Relaxed crystal structures

ZrSiAs (P4/nmm), relaxed in r2SCAN:
{"group": "P4/nmm", "origin": 2, "cell": {"a": 3.618, "c": 8.327}, "sites": [["Si", "2a", 0.75, 0.25, 0], ["Zr", "2c", 0.25, 0.25, 0.2648], ["As", "2c", 0.25, 0.25, 0.6168]]}

Zr3Ru2Pb2 (I4/mmm), relaxed in r2SCAN:
{"group": "I4/mmm", "cell": {"a": 3.241, "c": 28.951}, "sites": [["Zr", "2a", 0, 0, 0], ["Zr", "4e", 0, 0, 0.1132], ["Ru", "4e", 0, 0, 0.4433], ["Pb", "4e", 0, 0, 0.3038]]}

Zr3Ru2Sn2 (I4/mmm), no spin, relaxed in r2SCAN:
{"group": "I4/mmm", "cell": {"a": 3.208, "c": 27.944}, "sites": [["Zr", "2a", 0, 0, 0], ["Zr", "4e", 0, 0, 0.1186], ["Ru", "4e", 0, 0, 0.4414], ["Sn", "4e", 0, 0, 0.3014]]}

Zr3Os2Cd2 (I4/mmm), relaxed in r2SCAN:
{"group": "I4/mmm", "cell": {"a": 3.214, "c": 26.214}, "sites": [["Zr", "2a", 0, 0, 0], ["Zr", "4e", 0, 0, 0.1269], ["Os", "4e", 0, 0, 0.4359], ["Cd", "4e", 0, 0, 0.2876]]}

Zr6Os4Hg3 (I4/mmm), relaxed in r2SCAN:
{"group": "I4/mmm", "cell": {"a": 3.223, "c": 48.133}, "sites": [["Hg", "2a", 0, 0, 0], ["Zr", "4e", 0, 0, 0.456], ["Os", "4e", 0, 0, 0.0781], ["Zr", "4e", 0, 0, 0.3871], ["Os", "4e", 0, 0, 0.1477], ["Zr", "4e", 0, 0, 0.3179], ["Hg", "4e", 0, 0, 0.2272]]}

Zr6Os4Tl3 (I4/mmm), relaxed in r2SCAN:
{"group": "I4/mmm", "cell": {"a": 3.219, "c": 50.472}, "sites": [["Tl", "2a", 0, 0, 0], ["Zr", "4e", 0, 0, 0.4534], ["Os", "4e", 0, 0, 0.0792], ["Zr", "4e", 0, 0, 0.3877], ["Os", "4e", 0, 0, 0.1459], ["Zr", "4e", 0, 0, 0.3218], ["Tl", "4e", 0, 0, 0.225]]}

ScZr2As3 (P4/nmm), relaxed in r2SCAN:
{"group": "P4/nmm", "origin": 2, "cell": {"a": 3.863, "c": 16.373}, "sites": [["Sc", "2c", 0.25, 0.25, 0.0826], ["As", "2c", 0.25, 0.25, 0.2493], ["Zr", "2c", 0.25, 0.25, 0.4169], ["As", "2c", 0.25, 0.25, 0.5831], ["Zr", "2c", 0.25, 0.25, 0.7489], ["As", "2c", 0.25, 0.25, 0.9162]]}

LuZr2As3 (Fmmm), relaxed in r2SCAN:
{"group": "Fmmm", "cell": {"a": 5.519, "b": 16.563, "c": 38.7}, "sites": [["Lu", "4a", 0, 0, 0], ["Zr", "8h", 0, 0.3319, 0], ["As", "4b", 0, 0, 0.5], ["As", "8h", 0, 0.1675, 0], ["As", "8i", 0, 0, 0.0711], ["As", "16m", 0, 0.3344, 0.0702], ["Zr", "8i", 0, 0, 0.4282], ["Zr", "16m", 0, 0.1696, 0.0716], ["Zr", "8i", 0, 0, 0.141], ["Zr", "16m", 0, 0.3323, 0.1402], ["As", "8i", 0, 0, 0.3583], ["As", "16m", 0, 0.1662, 0.1417], ["As", "8i", 0, 0, 0.213], ["As", "16m", 0, 0.3333, 0.2127], ["Lu", "8i", 0, 0, 0.2864], ["Lu", "16m", 0, 0.1667, 0.2137]]}

LuZr2As3 (P63/mmc), relaxed in r2SCAN:
{"group": "P6_3/mmc", "cell": {"a": 3.882, "c": 19.502}, "sites": [["Lu", "2a", 0, 0, 0], ["As", "4f", "1/3", "2/3", 0.0855], ["Zr", "4f", "1/3", "2/3", 0.6653], ["As", "2b", 0, 0, 0.25]]}

LuZr2As3 (P-3m1), relaxed in r2SCAN:
{"group": "P-3m1", "cell": {"a": 3.912, "c": 9.533}, "sites": [["Lu", "1a", 0, 0, 0], ["As", "2d", "1/3", "2/3", 0.174], ["Zr", "2d", "1/3", "2/3", 0.6559], ["As", "1b", 0, 0, 0.5]]}

LuZr2As3 (R-3m), relaxed in r2SCAN:
{"group": "R-3m", "cell": {"a": 3.881, "c": 58.499}, "sites": [["As", "3a", 0, 0, 0], ["Zr", "6c", 0, 0, 0.3589], ["As", "6c", 0, 0, 0.2788], ["Zr", "6c", 0, 0, 0.4163], ["As", "6c", 0, 0, 0.1096], ["Lu", "6c", 0, 0, 0.195], ["As", "3b", 0, 0, 0.5]]}
